Relaxed point defects in TeBe2As2Ge3 (P-4m2)

Each is one defect in a periodic cell, named by the atoms that it adds and removes. Nearby atoms may have rearranged, and its site needn't be the most stable one. Unless it was free, the lattice is the bulk crystal's, which may come from another functional.

One Ge vacancy (As16Be16Ge23Te8), relaxed in r2SCAN+rVV10:
63
Lattice="-7.8319 -7.8319 0 7.8319 -7.8319 0 0 7.8319 10.9688" pbc="T T T"
Te -3.943 -7.832 0.037
Te 0 -7.832 0.011
Te 3.943 -7.832 0.037
Te -3.916 -3.916 0
Te 3.916 -3.916 0
Be 0 -13.66 1.397
Be 0 -2.004 1.397
Be -3.921 -9.784 1.47
Be 0 -9.781 1.459
Be 3.921 -9.784 1.47
Be -3.921 -5.88 1.47
Be 0 -5.883 1.459
Be 3.921 -5.88 1.47
As -1.956 -9.801 2.6
As 1.956 -9.801 2.6
As -5.912 -5.884 2.576
As -1.956 -5.863 2.6
As 1.956 -5.863 2.6
As 5.912 -5.884 2.576
As -1.92 -1.948 2.576
As 1.92 -1.948 2.576
Ge -2.04 -7.832 4.071
Ge 2.04 -7.832 4.071
Ge -5.893 -3.948 4.076
Ge -1.939 -3.884 4.076
Ge 1.939 -3.884 4.076
Ge 5.893 -3.948 4.076
Ge -1.526 0 4.07
Ge 1.526 0 4.07
Ge -3.704 0 5.434
Ge 3.704 0 5.434
Ge 0 -7.832 5.484
Ge -3.916 -3.916 5.484
Ge 3.916 -3.916 5.484
Ge 0 -3.704 5.535
Ge 0 3.704 5.535
Ge 0 -9.872 6.898
Ge -3.948 -5.893 6.892
Ge 3.948 -5.893 6.892
Ge 0 -5.792 6.898
Ge -3.884 -1.939 6.892
Ge 3.884 -1.939 6.892
Ge 0 -1.526 6.898
Ge 0 1.526 6.898
As -1.969 -5.876 8.369
As 1.969 -5.876 8.369
As -5.863 -1.956 8.369
As 5.863 -1.956 8.369
As -1.948 -1.92 8.393
As 1.948 -1.92 8.393
As -1.948 1.92 8.393
As 1.948 1.92 8.393
Be -1.952 -3.911 9.499
Be 1.952 -3.911 9.499
Be -5.883 0 9.509
Be 5.883 0 9.509
Be -1.952 3.911 9.499
Be 1.952 3.911 9.499
Be -2.004 0 9.572
Be 2.004 0 9.572
Te 0 -3.889 10.932
Te 0 3.889 10.932
Te 0 -7.832 10.958
